Relaxed crystal structures

La2SnS5 (Pbam), relaxed in r2SCAN:
{"group": "Pbam", "cell": {"a": 11.353, "b": 7.979, "c": 4.024}, "sites": [["Sn", "2a", 0, 0, 0], ["La", "4h", 0.3312, 0.074, 0.5], ["S", "2c", 0, 0.5, 0], ["S", "4g", 0.2987, 0.3567, 0], ["S", "4h", 0.0697, 0.1865, 0.5]]}

LiNb2S4 (P-3m1), relaxed in r2SCAN:
{"group": "P-3m1", "cell": {"a": 3.37, "c": 12.641}, "sites": [["Li", "1a", 0, 0, 0], ["Nb", "2c", 0, 0, 0.2567], ["S", "2d", "1/3", "2/3", 0.1312], ["S", "2d", "1/3", "2/3", 0.3765]]}

Ca6Nb2S11 (P-3), relaxed in r2SCAN:
{"group": "P-3", "cell": {"a": 7.023, "c": 12.674}, "sites": [["S", "1a", 0, 0, 0], ["S", "2d", "1/3", "2/3", -0.0033], ["Ca", "6g", 0.3361, 0.0125, 0.1293], ["S", "6g", 0.3308, 0.3581, 0.2571], ["Nb", "2d", "1/3", "2/3", 0.3301], ["S", "2d", "1/3", "2/3", 0.4993]]}

SnS2 (P42/nmc), relaxed in r2SCAN:
{"group": "P4_2/nmc", "origin": 1, "cell": {"a": 3.768, "c": 11.455}, "sites": [["Sn", "2a", 0, 0, 0], ["S", "4d", 0, 0.5, 0.1324]]}

Mg7Sn2S11 (Immm), relaxed in r2SCAN:
{"group": "Immm", "cell": {"a": 3.693, "b": 3.675, "c": 60.728}, "sites": [["S", "2a", 0, 0, 0], ["Mg", "2c", 0.5, 0.5, 0], ["Mg", "4i", 0, 0, 0.0426], ["S", "4i", 0, 0, 0.0853], ["Mg", "4i", 0, 0, 0.1268], ["S", "4i", 0, 0, 0.1762], ["S", "4i", 0, 0, 0.4571], ["Mg", "4i", 0, 0, 0.4137], ["S", "4i", 0, 0, 0.3707], ["Sn", "4j", 0.5, 0, 0.2014], ["S", "4i", 0, 0, 0.273]]}

Ca3SnS5 (C2/m), relaxed in r2SCAN:
{"group": "C2/m", "cell": {"a": 28.86, "b": 4.007, "c": 7.938, "beta": 97.9}, "sites": [["S", "4i", 0.0059, 0, 0.2522], ["Sn", "4i", 0.0567, 0.5, 0.2785], ["S", "4i", 0.1001, 0.5, 0.0463], ["S", "4i", 0.0989, 0.5, 0.5562], ["Ca", "4i", 0.0966, 0, 0.8003], ["S", "4i", 0.2028, 0, 0.3475], ["S", "4i", 0.195, 0, 0.8485], ["Ca", "4i", 0.202, 0.5, 0.1088], ["Ca", "4i", 0.2001, 0.5, 0.5891]]}

Sn2S3 (Pnma), relaxed in r2SCAN:
{"group": "Pnma", "cell": {"a": 9.181, "b": 3.759, "c": 14.419}, "sites": [["Sn", "4c", 0.1586, 0.25, 0.0512], ["Sn", "4c", 0.4657, 0.75, 0.1659], ["S", "4c", -0.021, 0.75, 0.1043], ["S", "4c", 0.331, 0.75, -0.0016], ["S", "4c", 0.2773, 0.25, 0.2089]]}

CuSn3S6 (P-3m1), relaxed in r2SCAN:
{"group": "P-3m1", "cell": {"a": 3.719, "c": 38.249}, "sites": [["Cu", "2d", "2/3", "1/3", 0.0183], ["S", "2d", "1/3", "2/3", 0.0431], ["Sn", "2c", 0, 0, 0.0954], ["S", "2d", "2/3", "1/3", 0.1326], ["S", "2d", "1/3", "2/3", 0.2186], ["Sn", "2c", 0, 0, 0.2564], ["S", "2d", "2/3", "1/3", 0.2942], ["S", "2d", "1/3", "2/3", 0.381], ["Sn", "2c", 0, 0, 0.4188], ["S", "2d", "2/3", "1/3", 0.4566]]}

Ga2Sn5S11 (P-3m1), relaxed in r2SCAN:
{"group": "P-3m1", "cell": {"a": 3.737, "c": 35.442}, "sites": [["S", "1a", 0, 0, 0], ["Sn", "2d", "1/3", "2/3", 0.0524], ["S", "2d", "2/3", "1/3", 0.1017], ["Ga", "2d", "2/3", "1/3", 0.1644], ["S", "2c", 0, 0, 0.1911], ["S", "2d", "1/3", "2/3", 0.2846], ["Sn", "2c", 0, 0, 0.3254], ["S", "2d", "2/3", "1/3", 0.3659], ["S", "2d", "1/3", "2/3", 0.4594], ["Sn", "1b", 0, 0, 0.5]]}

CuNbS2 (P-3m1), relaxed in r2SCAN:
{"group": "P-3m1", "cell": {"a": 3.356, "c": 13.9}, "sites": [["Cu", "2d", "2/3", "1/3", 0.0593], ["S", "2d", "1/3", "2/3", 0.1571], ["Nb", "2d", "2/3", "1/3", 0.2717], ["S", "2d", "1/3", "2/3", 0.3823]]}

Ca6Sn3S10 (I-4m2), relaxed in r2SCAN:
{"group": "I-4m2", "cell": {"a": 4.014, "c": 57.647}, "sites": [["Sn", "2a", 0, 0, 0], ["S", "4f", 0, 0.5, 0.025], ["S", "4e", 0, 0, 0.0788], ["Ca", "4e", 0, 0, 0.1261], ["S", "4e", 0, 0, 0.1759], ["Ca", "4e", 0, 0, 0.2253], ["S", "4e", 0, 0, 0.2748], ["Ca", "4e", 0, 0, 0.3242], ["S", "4e", 0, 0, 0.3741], ["Sn", "4e", 0, 0, 0.4229]]}

Li2Nb3S6 (R3m), relaxed in r2SCAN:
{"group": "R3m", "cell": {"a": 3.37, "c": 57.393}, "sites": [["Nb", "3a", 0, 0, 0], ["Nb", "3a", 0, 0, 0.1126], ["Nb", "3a", 0, 0, 0.8874], ["Li", "3a", 0, 0, 0.0565], ["Li", "3a", 0, 0, 0.9435], ["S", "3a", 0, 0, 0.3607], ["S", "3a", 0, 0, 0.306], ["S", "3a", 0, 0, 0.7516], ["S", "3a", 0, 0, 0.5817], ["S", "3a", 0, 0, 0.8057], ["S", "3a", 0, 0, 0.5276]]}

Li3Nb4S8 (P-3m1), relaxed in r2SCAN:
{"group": "P-3m1", "cell": {"a": 3.371, "c": 25.513}, "sites": [["Li", "1a", 0, 0, 0], ["S", "2d", "1/3", "2/3", 0.0646], ["Nb", "2c", 0, 0, 0.1261], ["S", "2d", "1/3", "2/3", 0.1875], ["Li", "2c", 0, 0, 0.2538], ["S", "2d", "2/3", "1/3", 0.3173], ["Nb", "2c", 0, 0, 0.3795], ["S", "2d", "2/3", "1/3", 0.4389]]}

Pb6Sn3S10 (I-4m2), relaxed in r2SCAN:
{"group": "I-4m2", "cell": {"a": 4.162, "c": 59.084}, "sites": [["Sn", "2a", 0, 0, 0], ["S", "4f", 0, 0.5, 0.0234], ["S", "4e", 0, 0, 0.0736], ["Pb", "4e", 0, 0, 0.1199], ["S", "4e", 0, 0, 0.1759], ["Pb", "4e", 0, 0, 0.2235], ["S", "4e", 0, 0, 0.2782], ["Pb", "4e", 0, 0, 0.326], ["S", "4e", 0, 0, 0.3826], ["Sn", "4e", 0, 0, 0.4279]]}

PbS (Fm-3m), relaxed in r2SCAN:
{"group": "Fm-3m", "cell": {"a": 5.974}, "sites": [["Pb", "4a", 0, 0, 0], ["S", "4b", 0.5, 0.5, 0.5]]}

BaSnS3 (Pnma), relaxed in r2SCAN:
{"group": "Pnma", "cell": {"a": 8.596, "b": 3.952, "c": 14.646}, "sites": [["Sn", "4c", 0.1674, 0.25, 0.0568], ["Ba", "4c", 0.5756, 0.75, 0.174], ["S", "4c", -0.0274, 0.75, 0.1002], ["S", "4c", 0.3375, 0.75, -0.0026], ["S", "4c", 0.2877, 0.25, 0.2088]]}
